Relaxed surfaces of W2FeB2 (Immm)

Miller indices refer to the conventional cell with roughly a = 7.1 Å, b = 4.6 Å, c = 3.1 Å. A slab's termination, or an adsorbate's site, needn't be the most stable one. Unless it was free, the lattice is the bulk crystal's, which may come from another functional.

A (211) slab (10 B, 5 Fe and 10 W atoms, net moment 9.5 μB), relaxed in r2SCAN:
25
Lattice="4.5365 0 0 -1.2848 5.4324 0 0 0 23.958" pbc="T T F"
B 3.29 3.436 7.392
B -0.131 2.126 7.643
Fe -0.007 0.043 7.742
W 2.207 1.478 7.757
W 1.046 4.039 8.004
B 1.215 0.001 9.466
W 3.27 3.469 9.711
Fe 1.032 2.037 9.843
W 3.38 0.64 10.074
B 0.886 4.091 10.273
B 2.315 2.054 11.567
W 1.112 0.082 11.781
Fe 2.15 4.099 11.979
W -0.064 2.684 12.177
B 3.269 0.711 12.391
B 3.413 4.107 13.685
W 2.205 2.125 13.884
Fe 0.016 0.728 14.115
W 1.03 4.729 14.247
B -0.167 2.764 14.492
W 3.254 4.159 15.954
W 3.378 1.287 16.201
Fe 1.055 2.723 16.216
B 1.179 0.64 16.315
B 1.009 4.762 16.566

A (310) slab (10 B, 5 Fe and 10 W atoms, net moment 9.4 μB), relaxed in r2SCAN:
25
Lattice="3.1229 0 0 1.5614 7.8078 0 0 0 24.4972" pbc="T T F"
B 1.561 1.372 7.595
Fe 3.123 0.032 7.85
W 1.561 5.067 7.916
W 3.123 2.758 8.25
B 3.123 6.573 8.634
B 3.123 4.955 9.503
W 1.561 0.931 9.91
Fe 1.561 3.681 10.142
W 1.561 6.42 10.369
B 3.123 2.428 10.742
B 3.123 0.818 11.616
W 3.123 4.672 12.026
Fe 3.123 7.389 12.249
W 1.561 2.299 12.472
B 1.561 6.152 12.881
B 1.561 4.543 13.755
W 3.123 0.551 14.129
Fe 3.123 3.289 14.355
W 3.123 6.04 14.587
B 1.561 2.015 14.994
B 1.561 0.397 15.864
W 1.561 4.213 16.247
W 3.123 1.903 16.581
Fe 1.561 6.939 16.647
B 3.123 5.599 16.902

A (010) slab (20 B, 10 Fe and 20 W atoms, net moment 19.1 μB), relaxed in r2SCAN with the first 20 atoms held:
50
Lattice="6.2458 0 0 0 7.1524 0 0 0 26.3077" pbc="T T F"
W 0 1.45 11.081
W 3.123 1.45 11.081
Fe 1.561 3.576 11.081
Fe 4.684 3.576 11.081
W 0 5.702 11.081
W 3.123 5.702 11.081
B 1.561 0 11.997
B 4.684 0 11.997
B 0 3.576 12.478
B 3.123 3.576 12.478
Fe 0 0 13.394
Fe 3.123 0 13.394
W 1.561 2.126 13.394
W 4.684 2.126 13.394
W 1.561 5.026 13.394
W 4.684 5.026 13.394
B 0 3.576 14.311
B 3.123 3.576 14.311
B 1.561 0 14.791
B 4.684 0 14.791
B 1.561 0 8.035
B 0.01 3.576 8.035
B 3.111 3.576 8.033
Fe 5.989 0 8.645
Fe 3.374 0 8.654
W 1.561 2.147 8.747
W 1.561 5.006 8.747
W 4.683 2.188 8.803
W 4.683 4.964 8.803
B 0.018 3.576 9.773
B 3.103 3.576 9.771
B 1.56 0 10.02
B 4.685 0 10.21
W 0.001 1.45 15.714
W 3.122 1.446 15.728
Fe 1.602 3.576 15.682
Fe 4.643 3.576 15.683
W 0.001 5.702 15.714
W 3.122 5.706 15.728
B 1.561 0 16.694
B 4.684 0 16.693
B 6.245 3.576 16.991
B 3.123 3.576 17.281
W 1.509 2.139 17.927
W 4.736 2.137 17.926
W 1.509 5.013 17.927
W 4.736 5.015 17.926
Fe 0 0 18.166
Fe 3.122 0 18.174
B 6.245 3.576 18.761

A (011) slab (16 B, 8 Fe and 16 W atoms, net moment 18 μB), relaxed in r2SCAN:
40
Lattice="4.5365 0 0 -2.3328 8.8013 0 0 0 25.094" pbc="T T F"
Fe 0.053 0.2 7.402
B 3.151 1.63 7.939
B -0.032 5.874 8.068
B 1.001 4.441 8.353
W 1.085 2.144 8.712
W 3.304 3.846 8.711
W 2.228 6.37 8.686
W 0.022 8.176 8.672
B -2.122 8.597 9.416
Fe 3.453 1.373 9.972
Fe 0.028 5.777 10.079
B -1.22 7.411 10.432
B 2.195 2.986 10.497
W 1.255 0.779 11.245
W 2.347 5.149 11.239
W 1.167 7.784 11.227
W 0.044 3.366 11.254
B 3.638 1.16 12.042
B 0.217 5.53 12.05
Fe -1.047 7.133 12.509
Fe 2.386 2.776 12.585
B 1.122 4.379 13.044
B -2.299 8.749 13.052
W 2.416 0.329 13.849
W 1.294 6.544 13.84
W 0.171 2.125 13.867
W -1.008 4.76 13.855
B -0.856 6.923 14.597
B 2.559 2.498 14.662
Fe 1.311 4.132 15.015
Fe -2.114 8.536 15.122
B 3.461 1.313 15.678
W 1.317 1.733 16.422
W -0.89 3.539 16.408
W 2.571 6.063 16.383
W 0.253 7.766 16.382
B 0.338 5.469 16.741
B 1.37 4.035 17.026
B -1.812 8.28 17.155
Fe 3.619 0.908 17.692
